Relaxed point defects in Hf7SiO16 (P1)

Each is one defect in a periodic cell, named by the atoms that it adds and removes. Nearby atoms may have rearranged, and its site needn't be the most stable one. Unless it was free, the lattice is the bulk crystal's, which may come from another functional.

Fe in place of one Si atom (FeHf28O64Si3, charge +3, atomic moments summing to 4.6 μB), loosely relaxed in r2SCAN:
96
Lattice="-6.8453 7.3323 0.0054 -0.9916 -0.922 -10.0242 -7.7716 -7.3639 0.0145" pbc="T T T"
Hf -1.024 -0.917 -9.994
O -6.726 -4.359 -9.155
O -12.273 -2.179 -9.156
O -10.217 -0.649 -9.191
O -2.962 -0.634 -9.238
O -8.852 -6.092 -9.129
O -5.039 -1.994 -9.14
O -8.385 1.29 -9.113
O -6.262 3.012 -9.122
O -12.169 0.814 -8.758
O -4.918 0.764 -8.777
O -8.786 -2.73 -8.718
O -8.352 4.611 -8.695
O -10.879 -4.459 -8.613
O -10.456 2.923 -8.62
O -14.415 -0.866 -8.368
O -7.064 -0.854 -8.358
Hf -7.197 -6.216 -7.833
Hf -10.661 -2.397 -7.828
Hf -3.384 -2.367 -7.843
Hf -2.851 1.024 -7.752
Hf -6.725 1.225 -7.815
Hf -6.693 -2.811 -7.714
Hf -10.167 1.021 -7.734
Hf -6.261 4.614 -7.702
O -7.366 -4.502 -6.737
O -10.757 -0.711 -6.705
O -3.431 -0.692 -6.69
O -8.485 0.714 -6.651
O -6.953 2.883 -6.71
O -8.983 -6.546 -6.597
O -12.35 -3.07 -6.603
O -5.046 -3.051 -6.609
O -10.081 -3.427 -6.093
O -7.697 -2.093 -6.089
O -13.375 0.21 -6.102
O -6.04 0.251 -6.11
O -9.644 3.933 -6.099
O -7.236 5.263 -6.024
O -11.065 1.809 -5.928
O -3.759 1.833 -5.929
Si -11.578 -3.911 -5.24
Si -4.301 -3.901 -5.231
Hf -8.269 -7.688 -5.079
Hf -8.387 -3.888 -5.125
Hf -7.762 -0.373 -5.097
Hf -7.978 3.495 -5.093
Hf -11.726 -0.106 -5.024
Hf -4.406 -0.061 -5.032
O -5.804 -4.053 -4.254
O -11.623 -2.056 -4.245
O -4.291 -2.014 -4.242
O -5.277 3.264 -4.24
O -9.559 -0.335 -4.063
O -8.171 -5.632 -4.038
O -2.277 -0.248 -4.015
O -7.727 1.703 -4.047
O -9.921 3.161 -3.852
O -10.351 -4.177 -3.837
O -13.597 -0.491 -3.651
O -6.244 -0.467 -3.654
O -8.143 -2.52 -3.618
O -7.717 4.836 -3.567
O -11.55 1.037 -3.356
O -4.267 1.192 -3.344
Hf -6.085 -2.437 -2.915
Hf -5.647 4.944 -2.879
Hf -10.065 -2.134 -2.815
Hf -2.775 -2.03 -2.76
Hf -9.566 1.344 -2.839
Hf -6.541 -5.817 -2.712
Hf -2.205 1.401 -2.736
Hf -6.152 1.501 -2.607
O -6.655 -4.113 -1.694
O -11.787 -2.6 -1.723
O -4.488 -2.587 -1.723
O -6.245 3.256 -1.707
O -8.283 -6.327 -1.636
O -7.89 0.999 -1.642
O -10.173 -0.454 -1.544
O -2.992 -0.349 -1.535
O -9.434 -3.243 -1.19
O -7.084 -1.659 -1.174
O -10.44 1.921 -1.052
O -8.99 4.173 -1.149
O -6.582 5.715 -1.134
O -3.177 1.939 -0.991
O -12.618 0.542 -0.821
O -5.375 0.592 -0.758
Hf -3.952 -3.69 -0.123
Hf -7.744 -3.352 -0.134
Fe -10.964 0.351 -0.144
Si -3.708 0.453 -0.106
Hf -3.484 3.696 -0.111
Hf -7.295 4.023 -0.109
Hf -7.313 -0.044 -0.035
